Relaxed crystal structures

AgH2F4 (P21/c), relaxed in r2SCAN:
{"group": "P2_1/c", "cell": {"a": 7.083, "b": 5.15, "c": 5.659, "beta": 133.34}, "sites": [["Ag", "2a", 0, 0, 0], ["F", "4e", 0.1482, 0.1872, 0.4291], ["F", "4e", 0.3828, 0.8113, 0.0658], ["H", "4e", 0.5617, 0.826, 0.2645]]}

AgSiF6 (P21), relaxed in r2SCAN:
{"group": "P2_1", "cell": {"a": 11.119, "b": 4.32, "c": 5.72, "beta": 109.98}, "sites": [["Ag", "2a", -0.0017, 0, 0.7484], ["F", "2a", 0.0777, 0.1193, 0.122], ["F", "2a", 0.0791, 0.3757, 0.6232], ["Si", "2a", 0.3575, 0.7704, 0.1522], ["F", "2a", 0.2749, 0.9456, 0.9122], ["F", "2a", 0.2682, 0.5869, 0.2625], ["F", "2a", 0.4382, 1.0066, 0.3499], ["F", "2a", 0.4475, 0.5392, 0.0823]]}

AgXeF4 (Pmna), relaxed in r2SCAN:
{"group": "Pmna", "cell": {"a": 5.955, "b": 7.143, "c": 5.105}, "sites": [["Ag", "2a", 0, 0, 0], ["Xe", "2c", 0.5, 0.5, 0], ["F", "4g", 0.25, 0.0992, 0.25], ["F", "4h", 0, 0.3289, 0.8159]]}

Ag2XeF6 (Cmce), relaxed in r2SCAN:
{"group": "Cmce", "cell": {"a": 5.835, "b": 19.898, "c": 5.125}, "sites": [["Xe", "4a", 0, 0, 0], ["Ag", "8f", 0, 0.1813, 0.4895], ["F", "8f", 0, 0.0635, 0.692], ["F", "8e", 0.25, 0.1396, 0.25], ["F", "8e", 0.25, 0.2166, 0.75]]}
